Relaxed structures: Fm-3m CaF2(111) on C2/m Gd3BiO3(20-1)

3 cells of CaF2(111) on 1 of Gd3BiO3(20-1), with [10-1] along [010]; the film is strained by +4.3% and +2.5% in the plane and −3.2% along its normal. The learned potential PET-MAD placed the film on the substrate, for up to three pairs of terminations. DFT then relaxed up to 6 Å on each side of the interface, with the rest of the substrate held and the rest of the film rigid, and the same atoms of each slab alone.

The interface (8 Bi, 18 Ca, 36 F, 24 Gd and 24 O atoms), relaxed in r2SCAN+rVV10:
110
Lattice="3.9347 0 0 -1.9673 10.3994 0 0 0 57.6" pbc="T T F"
Bi -0.007 5.582 6.928
Gd 0 8.939 8.006
Gd 1.967 2.775 8.772
O 1.968 8.703 8.951
O 1.968 0.373 9.221
Gd 1.966 6.37 9.468
O 0.001 2.412 9.697
O 1.967 4.322 10.266
Gd 0.001 0.246 10.406
O 0.001 6.464 10.603
Gd 0 4.114 11.336
O 1.968 8.94 12.031
Gd 0 7.789 12.312
Bi 1.967 1.777 12.872
Bi 1.967 5.599 13.652
Gd 1.967 9.987 14.211
O 0 8.877 14.518
Gd 0 3.248 15.249
Gd 0 7.002 15.882
O 0 0.778 16.093
O 1.967 3.025 16.349
O 0 4.956 16.745
O 1.967 7.203 17.001
Gd 1.967 0.979 17.211
Gd 1.967 4.733 17.845
O 0 9.503 18.576
Gd 1.967 8.394 18.882
Bi 0 2.382 19.442
Bi 0 6.204 20.222
Gd 1.967 0.192 20.781
O 1.967 9.482 21.088
Gd 1.967 3.852 21.819
Gd 1.967 7.607 22.452
O 1.967 1.382 22.663
O 0 3.629 22.919
O 1.967 5.561 23.315
O 0 7.808 23.571
Gd 0 1.583 23.782
Gd 0 5.338 24.415
O 1.967 10.108 25.146
Gd 0 8.999 25.452
Bi 1.967 2.986 26.012
Bi 1.967 6.809 26.792
Gd -0.003 0.805 27.274
O -0.002 10.085 27.59
Gd -0.025 4.496 28.45
O -0.028 2.121 29.069
Gd 0.023 8.303 29.081
O 1.94 4.276 29.619
O -0.016 6.168 30.125
Gd 1.941 2.1 30.183
O 2.003 8.161 30.167
O 0.007 10.184 30.642
Gd 1.938 5.989 31.089
Gd 1.99 9.787 31.666
Bi -0.102 2.562 32.601
F 1.289 7.855 32.654
F -0.616 9.534 33.629
F 1.995 5.761 33.873
Ca 1.764 1.208 34.715
Ca -0.036 4.734 34.748
Ca 1.92 8.043 34.766
F -0.058 7.055 35.446
F 1.86 3.51 35.542
F 1.645 10.337 35.487
F 1.752 1.197 37.053
F -0.127 4.736 37.053
F 1.863 8.098 37.074
Ca 3.75 0.056 37.779
Ca 1.817 3.525 37.791
Ca -0.121 6.989 37.812
F -0.173 2.379 38.509
F 1.834 5.83 38.533
F -0.146 9.293 38.514
F 3.781 0.073 40.099
F 1.814 3.539 40.099
F -0.153 7.006 40.099
Ca -0.154 2.384 40.823
Ca 1.813 5.851 40.823
Ca -0.154 9.317 40.823
F 1.814 1.229 41.548
F -0.154 4.695 41.548
F 1.814 8.162 41.548
F -0.153 2.384 43.132
F 1.814 5.85 43.132
F -0.153 9.317 43.132
Ca 1.813 1.229 43.857
Ca -0.154 4.695 43.857
Ca 1.813 8.162 43.857
F 3.781 0.073 44.581
F 1.814 3.54 44.581
F -0.154 7.006 44.581
F 1.815 1.242 46.166
F -0.152 4.708 46.166
F 1.815 8.175 46.166
Ca 3.778 0.088 46.895
Ca 1.811 3.555 46.895
Ca -0.156 7.021 46.895
F -0.151 2.401 47.626
F 1.816 5.868 47.626
F -0.151 9.335 47.626
F 3.787 0.108 49.179
F 1.82 3.575 49.179
F -0.147 7.041 49.179
Ca -0.15 2.42 49.92
Ca 1.818 5.886 49.92
Ca -0.15 9.353 49.92
F 1.821 1.272 50.666
F -0.147 4.739 50.666
F 1.821 8.205 50.666

The strained slab of Fm-3m CaF2(111) alone (18 Ca and 36 F atoms), relaxed in r2SCAN+rVV10:
54
Lattice="3.9347 0 0 -1.9673 10.3994 0 0 0 30.24" pbc="T T F"
F -0.172 2.358 6.794
F 1.794 5.821 6.794
F -0.173 9.286 6.796
Ca 1.794 1.214 7.542
Ca -0.175 4.678 7.541
Ca 1.792 8.143 7.541
F 3.761 0.056 8.28
F 1.793 3.519 8.281
F -0.174 6.983 8.282
F 1.792 1.227 9.834
F -0.177 4.691 9.834
F 1.791 8.161 9.832
Ca 3.756 0.07 10.566
Ca 1.788 3.536 10.565
Ca -0.179 7.003 10.565
F -0.177 2.385 11.294
F 1.791 5.851 11.293
F -0.177 9.318 11.293
F 3.756 0.087 12.879
F 1.788 3.554 12.879
F -0.179 7.02 12.879
Ca -0.18 2.399 13.604
Ca 1.788 5.865 13.604
Ca -0.18 9.332 13.604
F 1.788 1.243 14.328
F -0.179 4.71 14.328
F 1.788 8.176 14.328
F -0.179 2.398 15.912
F 1.788 5.865 15.912
F -0.179 9.331 15.912
Ca 1.788 1.243 16.637
Ca -0.18 4.71 16.637
Ca 1.788 8.176 16.637
F 3.756 0.088 17.361
F 1.788 3.554 17.361
F -0.179 7.021 17.361
F 1.79 1.257 18.947
F -0.178 4.723 18.947
F 1.79 8.19 18.947
Ca 3.753 0.103 19.675
Ca 1.785 3.569 19.675
Ca -0.182 7.036 19.675
F -0.177 2.416 20.406
F 1.791 5.883 20.406
F -0.177 9.349 20.406
F 3.762 0.123 21.959
F 1.794 3.589 21.959
F -0.173 7.056 21.959
Ca -0.175 2.434 22.7
Ca 1.792 5.901 22.7
Ca -0.175 9.367 22.7
F 1.795 1.287 23.447
F -0.172 4.753 23.447
F 1.795 8.22 23.447
